Relaxed structures: Re on InGaP2(001)

The contact is strained to fit the semiconductor's face, in one or more orientations, and the learned potential PET-MAD chose the terminations. DFT then relaxed each cell, with the semiconductor's middle held.

A periodic cell with two interfaces (Ga19In21P46Re72), relaxed in r2SCAN:
158
Lattice="4.002 4.002 0 -12.0061 8.0041 0 -2.6549 4.575 37.6477" pbc="T T T"
P -6.003 4.002 0
P -2.001 4.002 0
P 2.001 4.002 0
P -10.005 8.004 0
P -6.003 8.004 0
In -2.001 2.001 1.549
In -6.003 6.003 1.549
In -2.001 6.003 1.549
In -10.005 10.005 1.549
In -6.003 10.005 1.549
P 0 2.001 3.098
P -8.004 6.003 3.098
P -4.002 6.003 3.098
P 0 6.003 3.098
P -8.004 10.005 3.098
Ga -4.002 4.002 4.406
Ga 0 4.002 4.406
Ga -8.004 8.004 4.406
Ga -4.002 8.004 4.406
Ga -8.004 12.006 4.406
P 2.002 3.972 5.657
P -2.012 4.072 5.703
P -9.998 7.973 5.702
P -5.993 7.963 5.741
P -2.006 8.029 5.767
In -1.991 2.003 7.112
In -10.011 9.989 7.209
In -5.962 9.973 7.266
In -5.94 6.011 7.398
In -2.099 6.036 7.352
P -0.041 1.984 8.703
P 0.064 5.941 8.678
P -8.019 10.097 8.743
P -8.013 6.071 8.89
P -3.998 6.051 9.089
Ga -3.758 3.876 10.025
Ga 0.036 3.97 9.961
Ga -8.251 8.135 10.004
Ga -8.154 12.06 10.068
In -3.849 8.318 10.808
P -1.826 3.803 11.44
P -10.219 8.378 11.393
P -10.087 11.767 11.432
P -1.414 7.085 11.509
P -6.569 8.186 11.673
Re -3.617 3.472 13.133
Re -10.359 10.059 13.087
Re -1.62 5.411 13.206
Re -8.268 12.108 13.167
Re -0.943 2.762 13.4
Re 1.04 4.8 13.403
Re -7.038 6.667 13.388
Re -2.38 8.133 13.371
Re -4.989 8.753 13.381
Re -7.717 9.48 13.352
Re -5.652 11.352 13.419
Re -4.324 6.04 13.476
Re -3.175 4.947 15.426
Re 1.47 6.318 15.427
Re -1.193 6.974 15.415
Re -6.576 8.299 15.444
Re -9.237 8.963 15.431
Re -7.194 10.978 15.433
Re -9.868 11.617 15.363
Re -0.542 4.299 15.484
Re -5.844 5.614 15.503
Re -3.882 7.609 15.507
Re -11.86 9.606 15.466
Re -4.528 10.291 15.606
Re -1.008 2.75 17.749
Re 1.012 4.755 17.673
Re -1.663 5.427 17.744
Re -7.684 9.427 17.724
Re -5.694 11.427 17.727
Re -8.336 12.087 17.713
Re -4.323 6.087 17.766
Re -6.996 6.761 17.802
Re 0.332 7.418 17.781
Re -2.327 8.078 17.781
Re -5.014 8.735 17.783
Re -10.327 10.104 17.774
Re -0.535 4.31 19.891
Re -3.197 4.959 19.922
Re -5.888 5.634 19.931
Re -1.208 6.964 19.915
Re -6.555 8.31 19.937
Re -9.207 8.976 19.93
Re -11.893 9.635 19.89
Re -4.552 10.301 19.884
Re -7.222 10.972 19.912
Re -9.901 11.662 19.905
Re 1.455 6.289 19.963
Re -3.885 7.649 19.962
Re -10.371 10.094 22.087
Re -13.033 10.749 22.128
Re -4.352 6.075 22.164
Re -7.039 6.779 22.196
Re 0.306 7.397 22.209
Re -2.322 8.077 22.206
Re -7.693 9.418 22.196
Re -5.63 11.447 22.198
Re -8.318 12.087 22.23
Re -1.66 5.408 22.285
Re -5.026 8.778 22.271
Re -11.011 12.747 22.287
Re -3.89 7.67 24.205
Re -9.225 8.983 24.226
Re -1.934 9.645 24.245
Re 1.447 6.326 24.315
Re -7.069 10.896 24.254
Re -7.847 13.647 24.288
Re -0.579 4.206 24.445
Re -3.297 4.987 24.383
Re -9.842 11.567 24.379
Re -1.214 6.989 24.487
Re -6.572 8.281 24.53
Re -4.515 10.332 24.691
P -8.109 12.003 26.039
P -10.921 12.789 26.098
P -1.823 5.273 26.16
P -8.233 8.295 26.24
P -4.882 8.405 26.231
P -0.893 8.733 26.176
In -12.645 10.61 27.067
In -0.655 6.784 27.905
In -8.697 10.307 27.858
In -4.671 10.37 27.872
In -4.65 6.561 27.985
P -10.842 10.555 29.12
P -10.48 14.623 29.127
P -6.685 10.54 29.375
P -2.691 10.532 29.441
P -2.636 6.615 29.468
Ga -10.643 12.584 30.462
Ga -2.575 4.511 30.612
Ga -6.729 12.624 30.575
Ga -6.699 8.57 30.691
Ga -2.654 8.574 30.767
P -8.728 8.585 31.926
P -0.593 8.566 31.948
P -12.589 12.582 31.902
P -8.704 12.574 31.895
P -4.69 8.574 31.98
In -4.656 6.576 33.483
In -0.654 6.576 33.483
In -8.658 10.578 33.483
In -4.656 10.578 33.483
In -8.658 14.58 33.483
P -2.655 6.576 35.032
P -10.659 10.578 35.032
P -6.657 10.578 35.032
P -2.655 10.578 35.032
P -10.659 14.58 35.032
Ga -2.655 4.575 36.34
Ga -6.657 8.577 36.34
Ga -2.655 8.577 36.34
Ga -10.659 12.579 36.34
Ga -6.657 12.579 36.34

A periodic cell with two interfaces (Ga24In24P57Re104), relaxed in r2SCAN:
209
Lattice="-8.0041 0 0 -4.002 -12.0061 0 1.3191 -1.5922 40.1025" pbc="T T T"
P -10.005 -8.004 0
P -6.003 -8.004 0
P -6.003 -4.002 0
P -2.001 -4.002 0
P -6.003 0 0
P -2.001 0 0
In -10.005 -10.005 1.549
In -6.003 -10.005 1.549
In -6.003 -6.003 1.549
In -2.001 -6.003 1.549
In -6.003 -2.001 1.549
In -2.001 -2.001 1.549
P -8.004 -10.005 3.098
P -4.002 -10.005 3.098
P -8.004 -6.003 3.098
P -4.002 -6.003 3.098
P -8.004 -2.001 3.098
P -4.002 -2.001 3.098
Ga -8.004 -12.006 4.406
Ga -4.002 -12.006 4.406
Ga -8.004 -8.004 4.406
Ga -4.002 -8.004 4.406
Ga -8.004 -4.002 4.406
Ga -4.002 -4.002 4.406
P -9.992 -12.072 5.716
P -6.011 -12.037 5.718
P -10.014 -7.979 5.686
P -5.982 -7.993 5.705
P -2.062 -3.998 5.729
P -5.953 -3.968 5.767
In -9.895 -10.022 7.148
In -5.936 -10.011 7.222
In -5.798 -6.007 7.282
In -2.264 -6.005 7.275
In -2.207 -2.016 7.314
In -5.892 -1.987 7.413
P -8.04 -5.967 8.379
P -3.868 -9.809 8.667
P -8.106 -1.958 8.697
P -7.944 -10.179 8.753
P -4.026 -6.025 9.188
P -3.992 -1.92 9.209
Ga -8.052 -7.998 9.489
Ga -8.05 -4.043 9.733
Ga -4 -11.847 9.751
Ga -3.916 -8.19 10.512
Ga -7.975 -11.797 10.672
Ga -4.038 -3.9 10.69
P -10.36 -12.302 11.286
P -5.486 -10.784 11.283
P -9.534 -8.003 11.308
P -6.664 -7.815 11.315
P -1.629 -4.677 11.305
P -6.473 -4.609 11.338
Re -5.274 -8.905 12.784
Re -9.423 -6.33 12.968
Re -6.683 -6.287 13.036
Re -6.773 -11.313 13.141
Re -3.978 -11.348 13.107
Re -9.345 -11.15 13.12
Re -8.015 -8.809 13.099
Re -8.061 -3.945 13.139
Re -2.735 -8.822 13.176
Re -5.314 -3.941 13.229
Re -2.727 -3.924 13.221
Re -6.671 -1.604 13.2
Re -4.053 -6.417 13.34
Re -3.986 -1.574 13.273
P -1.338 -1.637 13.392
Re -6.666 -7.993 15.239
Re -10.682 -10.386 15.257
Re -5.37 -10.386 15.27
Re -9.373 -7.959 15.27
Re -8.036 -5.606 15.305
Re -2.686 -5.571 15.3
Re -5.362 -0.751 15.278
Re -8.031 -10.347 15.422
Re -4.053 -8 15.383
Re -5.38 -5.549 15.367
Re -6.695 -3.185 15.355
Re -1.351 -3.208 15.43
Re -2.681 -0.776 15.421
Re -4.034 -3.158 15.497
Re -0.014 -0.772 15.452
Re -8.013 -8.777 17.517
Re -4.022 -6.404 17.542
Re -9.371 -11.188 17.638
Re -6.675 -11.202 17.597
Re -4.022 -11.184 17.55
Re -5.37 -8.815 17.629
Re -2.676 -8.808 17.586
Re -6.691 -6.431 17.604
Re -1.359 -6.401 17.622
Re -8.02 -4.019 17.575
Re -2.684 -4.01 17.645
Re -6.676 -1.61 17.63
Re -4.028 -1.566 17.596
Re -5.367 -4.002 17.669
Re -1.352 -1.622 17.673
Re -4.015 -12.761 19.826
Re -8.034 -10.374 19.797
Re -9.352 -7.99 19.836
Re -4.019 -7.982 19.8
Re -8.023 -5.58 19.826
Re -9.35 -12.782 19.908
Re -6.692 -12.789 19.897
Re -5.351 -10.395 19.88
Re -2.693 -10.399 19.901
Re -6.693 -7.996 19.903
Re -5.342 -5.588 19.853
Re -2.696 -5.605 19.917
Re -6.696 -3.186 19.9
Re -4.025 -3.161 19.857
Re -1.342 -3.193 19.889
Re -2.69 -8.808 22.016
Re -6.686 -6.39 22.03
Re -2.688 -3.994 22.049
Re -6.694 -1.611 22.046
Re -9.363 -11.204 22.101
Re -6.697 -11.183 22.056
Re -8.034 -8.8 22.128
Re -5.344 -8.801 22.071
Re -1.348 -6.416 22.094
Re -5.359 -4.012 22.102
Re -4.022 -1.595 22.141
Re -1.349 -1.59 22.065
Re -4.016 -11.224 22.169
Re -4.026 -6.417 22.151
Re -8.015 -4.029 22.174
Re -6.698 -7.967 24.258
Re -2.674 -5.562 24.349
Re -4.046 -3.198 24.336
Re -1.34 -3.192 24.312
Re -9.394 -12.781 24.415
Re -6.689 -12.782 24.374
Re -4.013 -12.8 24.446
Re -8.041 -10.399 24.398
Re -5.353 -10.381 24.358
Re -9.39 -7.992 24.402
Re -4.003 -8.003 24.401
Re -5.381 -5.579 24.423
Re -2.693 -10.354 24.477
Re -8.009 -5.596 24.457
Re -6.694 -3.148 24.468
Re -4.016 -6.426 26.448
Re -9.345 -11.18 26.546
Re -4.045 -11.2 26.522
Re -6.692 -11.121 26.523
Re -8.005 -8.777 26.482
Re -5.378 -8.795 26.498
Re -8.035 -4.022 26.533
Re -5.341 -4.009 26.541
Re -2.691 -3.923 26.471
Re -4.041 -1.626 26.474
Re -1.386 -6.411 26.566
Re -1.354 -1.654 26.555
Re -6.671 -6.447 26.816
Re -6.679 -1.615 26.818
Re -2.688 -8.873 26.858
P -6.713 -12.662 28.281
P -2.749 -5.328 28.334
P -9.007 -9.491 28.504
P -4.365 -9.509 28.509
P -8.178 -5.862 28.559
P -5.111 -5.864 28.565
P -5.114 -1.668 28.626
P -0.199 -1.658 28.637
In -8.773 -11.553 30.13
In -4.616 -11.565 30.138
In -4.766 -3.714 30.116
In -0.606 -3.73 30.087
In -8.665 -7.684 30.306
In -4.701 -7.706 30.313
P -2.679 -3.597 31.62
P -6.694 -11.548 31.676
P -2.688 -11.568 31.796
P -2.68 -7.574 31.818
P -6.695 -3.642 31.775
P -6.683 -7.659 31.862
Ga -2.684 -1.581 32.978
Ga -6.685 -9.66 33.12
Ga -2.681 -9.589 33.113
Ga -6.681 -5.606 33.106
Ga -2.679 -5.537 33.052
Ga -6.687 -1.602 33.068
P -8.687 -9.604 34.411
P -4.682 -9.604 34.409
P -4.669 -5.59 34.388
P -0.691 -5.591 34.388
P -4.666 -1.597 34.356
P -0.703 -1.597 34.357
In -8.686 -11.597 35.938
In -4.684 -11.597 35.938
In -8.686 -7.595 35.938
In -4.684 -7.595 35.938
In -4.684 -3.593 35.938
In -0.682 -3.593 35.938
P -6.685 -11.597 37.487
P -2.683 -11.597 37.487
P -6.685 -7.595 37.487
P -2.683 -7.595 37.487
P -6.685 -3.593 37.487
P -2.683 -3.593 37.487
Ga -6.685 -9.596 38.795
Ga -2.683 -9.596 38.795
Ga -6.685 -5.594 38.795
Ga -2.683 -5.594 38.795
Ga -6.685 -1.592 38.795
Ga -2.683 -1.592 38.795
